Relaxed surfaces of HfSeS (P21/m)

Miller indices refer to the conventional cell with roughly a = 6.3 Å, b = 3.7 Å, c = 5.9 Å, beta = 90.2°. A slab's termination, or an adsorbate's site, needn't be the most stable one. Unless it was free, the lattice is the bulk crystal's, which may come from another functional.

A (001) slab (6 Hf, 6 S and 6 Se atoms), relaxed in r2SCAN+rVV10:
18
Lattice="3.6914 0 0 0 6.3881 0 0 0 30.3491" pbc="T T F"
Se 2.769 3.795 7.476
S 0.923 0.611 7.651
Hf 2.769 1.642 9.046
Hf 0.923 4.892 9.077
S 2.769 5.923 10.477
Se 0.923 2.739 10.641
Se 2.769 3.882 13.599
S 0.923 0.689 13.755
Hf 2.769 1.722 15.154
Hf 0.923 4.976 15.195
S 2.769 6.01 16.594
Se 0.923 2.817 16.75
Se 2.769 3.96 19.708
S 0.923 0.776 19.872
Hf 2.769 1.806 21.273
Hf 0.923 5.057 21.303
S 2.769 6.087 22.698
Se 0.923 2.904 22.873
